Relaxed structures: C2/m HgCdO2(100) on P4/nmm PbBrF(001)

4 cells of HgCdO2(100) on 5 of PbBrF(001), with [021] along [120]; the film is strained by +2.1% and −4.7% in the plane and +1.1% along its normal. The learned potential PET-MAD placed the film on the substrate, for up to three pairs of terminations. DFT then relaxed up to 6 Å on each side of the interface, with the rest of the substrate held and the rest of the film rigid, and the same atoms of each slab alone.

The interface (30 Br, 32 Cd, 30 F, 32 Hg, 64 O and 30 Pb atoms), relaxed in r2SCAN+rVV10:
218
Lattice="4.1742 8.3485 0 -8.3485 4.1742 0 0 0 60.48" pbc="T T F"
Br -6.257 4.18 7.858
Br -2.083 4.18 7.858
Br -6.257 8.354 7.858
Br -2.083 8.354 7.858
Br 2.091 8.354 7.858
Pb -0.005 2.081 9.134
Pb -4.179 6.255 9.134
Pb -0.005 6.255 9.134
Pb -4.179 10.43 9.134
Pb -0.005 10.43 9.134
F 0.002 0.003 10.598
F -2.082 2.089 10.595
F -4.172 4.177 10.598
F 0.002 4.177 10.598
F -6.256 6.263 10.595
F -2.082 6.263 10.595
F 2.092 6.263 10.595
F -4.172 8.352 10.598
F 0.002 8.352 10.598
F -2.082 10.438 10.595
Pb -6.261 4.176 12.055
Pb -2.087 4.176 12.055
Pb 2.087 4.176 12.055
Pb -2.087 8.35 12.055
Pb 2.087 8.35 12.055
Br -4.174 2.087 13.266
Br 0 2.087 13.266
Br -4.174 6.261 13.266
Br 0 6.261 13.266
Br -4.174 10.436 13.266
Br -6.261 4.174 15.526
Br -2.087 4.174 15.526
Br 2.087 4.174 15.526
Br -2.087 8.348 15.526
Br 2.087 8.348 15.526
Pb -4.174 2.087 16.718
Pb 0 2.087 16.718
Pb -4.174 6.261 16.718
Pb 0 6.261 16.718
Pb -4.174 10.436 16.718
F 0 0 18.171
F -2.087 2.087 18.171
F -4.174 4.174 18.171
F 0 4.174 18.171
F -6.261 6.261 18.171
F -2.087 6.261 18.171
F 2.087 6.261 18.171
F -4.174 8.348 18.171
F 0 8.348 18.171
F -2.087 10.436 18.171
Pb -6.261 4.174 19.623
Pb -2.087 4.174 19.623
Pb 2.087 4.174 19.623
Pb -2.087 8.348 19.623
Pb 2.087 8.348 19.623
Br -4.174 2.087 20.816
Br 0 2.087 20.816
Br -4.174 6.261 20.816
Br 0 6.261 20.816
Br -4.174 10.436 20.816
Br -6.261 4.174 23.076
Br -2.087 4.174 23.076
Br 2.087 4.174 23.076
Br -2.087 8.348 23.076
Br 2.087 8.348 23.076
Pb -4.174 2.092 24.148
Pb 0.056 2.1 24.336
Pb 0.049 6.197 24.317
Pb -4.224 6.326 24.323
Pb -4.24 10.425 24.333
F -0.093 4.125 25.729
F -4.17 4.177 25.7
F -6.266 6.17 25.737
F -2.068 6.244 25.711
F 0.018 8.328 25.724
F -4.084 8.403 25.7
F -2.104 10.512 25.712
F -0.018 0.009 25.833
F -2.062 1.995 25.752
F 2.073 6.368 25.769
Pb -2.096 8.398 27.034
Pb -2.07 4.143 27.055
Pb -6.192 4.199 27.116
Pb 2.022 8.328 27.134
Pb 2.084 4.174 28.156
Br -4.031 6.343 28.328
Br -0.043 10.434 28.357
Br -0.231 6.159 28.508
Br -4.063 10.502 28.575
Br -0.023 2.02 28.696
O -6.15 8.258 30.457
O -5.155 5.045 30.948
O 1.189 7.223 30.927
Hg -4.364 8.805 31.255
Cd 0.424 5.25 31.493
Hg -3.355 5.657 31.5
Cd -6.89 6.237 31.476
Hg 2.96 7.809 31.534
O 0.17 10.314 31.454
Hg -2.174 2.604 31.647
Cd -0.62 8.296 31.643
Cd -5.864 3.086 31.653
O -0.334 3.243 32.02
O -2.62 9.367 32.025
O -7.763 4.221 32.1
O -1.546 6.27 32.06
O 0.809 5.328 33.73
O -6.505 6.4 33.724
O -5.53 3.233 33.898
O -0.298 8.401 33.885
Cd -0.034 3.31 34.381
Cd -7.391 4.374 34.402
Hg 2.554 5.916 34.427
Cd -1.123 6.38 34.395
Hg -4.752 6.956 34.422
Cd -2.182 9.538 34.405
Hg -3.736 3.795 34.482
Hg 1.473 9.033 34.476
O -0.916 1.306 35.069
O -1.938 4.375 35.073
O -2.989 7.519 35.096
O -4.036 10.677 35.092
O 0.45 3.556 36.605
O -6.855 4.599 36.605
O -0.594 6.686 36.605
O -1.637 9.817 36.605
Cd -0.369 1.404 37.345
Cd -1.412 4.535 37.345
Hg -5.065 5.055 37.346
Hg 1.197 7.142 37.346
Cd -2.456 7.666 37.345
Hg -6.108 8.186 37.346
Hg 0.153 10.273 37.346
Cd -3.499 10.796 37.345
O -2.231 2.383 38.085
O -3.275 5.514 38.085
O 2.987 7.601 38.085
O -4.318 8.644 38.085
O 0.244 1.748 39.549
O -0.8 4.878 39.549
O -1.843 8.009 39.549
O -2.887 11.14 39.549
Cd -1.618 2.727 40.29
Hg -5.271 3.247 40.29
Hg 0.99 5.334 40.29
Cd -2.662 5.858 40.29
Hg -6.315 6.378 40.29
Cd 3.599 7.945 40.29
Hg -0.053 8.465 40.29
Cd -3.705 8.989 40.29
O -3.481 3.706 41.03
O 2.78 5.793 41.03
O -4.524 6.836 41.03
O 1.737 8.923 41.03
O -1.006 3.07 42.494
O -2.05 6.201 42.494
O -3.093 9.332 42.494
O -4.137 12.462 42.494
Cd -1.825 0.919 43.235
Hg 0.784 3.526 43.235
Cd -2.868 4.05 43.235
Hg -6.521 4.57 43.235
Hg -0.259 6.657 43.235
Cd -3.912 7.181 43.235
Hg -1.303 9.788 43.235
Cd -4.955 10.311 43.235
O -3.687 1.898 43.975
O -4.731 5.028 43.975
O 1.531 7.115 43.975
O -5.774 8.159 43.975
O -1.212 1.262 45.439
O -2.256 4.393 45.439
O -3.299 7.524 45.439
O -4.343 10.654 45.439
Hg 0.578 1.718 46.18
Cd -3.074 2.242 46.179
Hg -0.465 4.849 46.18
Cd -4.118 5.372 46.179
Cd 2.144 7.46 46.179
Hg -1.509 7.98 46.18
Cd -5.161 8.503 46.179
Hg -2.553 11.11 46.18
O -4.937 3.22 46.919
O 1.325 5.307 46.919
O -5.98 6.351 46.919
O 0.281 8.438 46.919
O -2.579 2.363 48.449
O -3.622 5.493 48.449
O 2.639 7.58 48.449
O -4.666 8.624 48.449
Hg -0.808 2.949 49.063
Cd -4.449 3.474 49.147
Cd 1.812 5.562 49.147
Hg -1.851 6.08 49.063
Cd -5.493 6.605 49.147
Cd 0.769 8.692 49.147
Hg -2.895 9.21 49.063
Hg -3.938 12.341 49.063
O 0.956 3.53 49.693
O -6.349 4.574 49.693
O -0.088 6.661 49.693
O -1.131 9.791 49.693
O -4.1 3.587 51.495
O 2.161 5.674 51.495
O -5.144 6.717 51.495
O 1.117 8.804 51.495
Cd 1.253 3.63 51.942
Cd -6.052 4.674 51.942
Cd 0.21 6.761 51.942
Cd -0.834 9.892 51.942
Hg -1.256 1.059 52.057
Hg -2.3 4.19 52.057
Hg -3.343 7.321 52.057
Hg -4.387 10.451 52.057
O 0.536 1.652 52.585
O -0.507 4.782 52.585
O -1.551 7.913 52.585
O -2.594 11.044 52.585

The strained slab of C2/m HgCdO2(100) alone (32 Cd, 32 Hg and 64 O atoms), relaxed in r2SCAN+rVV10:
128
Lattice="4.1742 8.3485 0 -8.3485 4.1742 0 0 0 35.84" pbc="T T F"
O -5.095 5.099 7.084
O 1.167 7.186 7.083
O -6.138 8.23 7.084
O 0.123 10.317 7.084
Hg -2.263 2.565 7.636
Hg -3.306 5.695 7.636
Hg 2.955 7.782 7.636
Hg -4.35 8.826 7.636
Cd -5.808 3.122 7.741
Cd 0.454 5.209 7.741
Cd -6.851 6.253 7.741
Cd -0.59 8.34 7.741
O -0.452 3.168 8.188
O -7.757 4.212 8.188
O -1.496 6.299 8.188
O -2.539 9.43 8.188
O -5.504 3.227 9.987
O 0.757 5.314 9.987
O -6.548 6.357 9.987
O -0.287 8.444 9.987
Cd -0.096 3.286 10.54
Cd -7.401 4.329 10.54
Cd -1.139 6.416 10.54
Cd -2.183 9.547 10.54
Hg -3.739 3.812 10.623
Hg 2.523 5.899 10.623
Hg -4.782 6.942 10.623
Hg 1.479 9.03 10.623
O -0.918 1.271 11.237
O -1.962 4.402 11.237
O -3.005 7.533 11.237
O -4.049 10.663 11.237
O 0.404 3.546 12.762
O -6.901 4.589 12.762
O -0.64 6.676 12.762
O -1.683 9.807 12.762
Cd -0.415 1.395 13.503
Cd -1.458 4.525 13.503
Hg -5.111 5.045 13.503
Hg 1.151 7.133 13.503
Cd -2.502 7.656 13.503
Hg -6.154 8.176 13.503
Hg 0.107 10.263 13.503
Cd -3.545 10.787 13.503
O -2.277 2.373 14.243
O -3.321 5.504 14.243
O 2.941 7.591 14.243
O -4.364 8.634 14.243
O 0.198 1.738 15.707
O -0.846 4.868 15.707
O -1.889 7.999 15.707
O -2.933 11.13 15.707
Cd -1.664 2.717 16.448
Hg -5.317 3.237 16.448
Hg 0.945 5.325 16.448
Cd -2.708 5.848 16.448
Hg -6.36 6.368 16.448
Cd 3.554 7.935 16.448
Hg -0.099 8.455 16.448
Cd -3.751 8.979 16.448
O -3.527 3.696 17.187
O 2.734 5.783 17.187
O -4.57 6.827 17.187
O 1.691 8.914 17.187
O -1.052 3.06 18.652
O -2.095 6.191 18.652
O -3.139 9.322 18.652
O -4.183 12.453 18.652
Hg 0.738 3.517 19.393
Cd -2.914 4.04 19.392
Hg -6.567 4.56 19.393
Hg -0.305 6.647 19.393
Cd -3.958 7.171 19.392
Cd 2.304 9.258 19.392
Hg -1.349 9.778 19.393
Cd -5.001 10.301 19.392
O -3.733 1.888 20.132
O -4.777 5.019 20.132
O 1.485 7.106 20.132
O -5.82 8.149 20.132
O -1.258 1.252 21.596
O -2.302 4.383 21.596
O -3.345 7.514 21.596
O -4.389 10.645 21.596
Hg 0.532 1.709 22.338
Cd -3.12 2.232 22.337
Hg -0.511 4.839 22.338
Cd -4.164 5.363 22.337
Cd 2.098 7.45 22.337
Hg -1.555 7.97 22.338
Cd -5.207 8.493 22.337
Hg -2.598 11.101 22.338
O -4.983 3.211 23.077
O 1.279 5.298 23.077
O -6.026 6.341 23.077
O 0.235 8.428 23.077
O -2.625 2.353 24.607
O -3.668 5.484 24.607
O 2.593 7.571 24.607
O -4.712 8.614 24.607
Hg -0.854 2.939 25.221
Hg -1.897 6.07 25.221
Hg -2.941 9.201 25.221
Hg -3.984 12.331 25.221
Cd -4.495 3.465 25.304
Cd 1.767 5.552 25.304
Cd -5.538 6.595 25.304
Cd 0.723 8.682 25.304
O 0.91 3.52 25.851
O -6.395 4.564 25.851
O -0.134 6.651 25.851
O -1.177 9.781 25.851
O -4.146 3.577 27.653
O 2.115 5.664 27.653
O -5.19 6.707 27.653
O 1.072 8.794 27.653
Cd 1.207 3.621 28.099
Cd -6.098 4.664 28.099
Cd 0.164 6.751 28.099
Cd -0.88 9.882 28.099
Hg -1.302 1.05 28.215
Hg -2.346 4.18 28.215
Hg -3.389 7.311 28.215
Hg -4.433 10.442 28.215
O 0.49 1.642 28.743
O -0.553 4.773 28.743
O -1.597 7.903 28.743
O -2.64 11.034 28.743
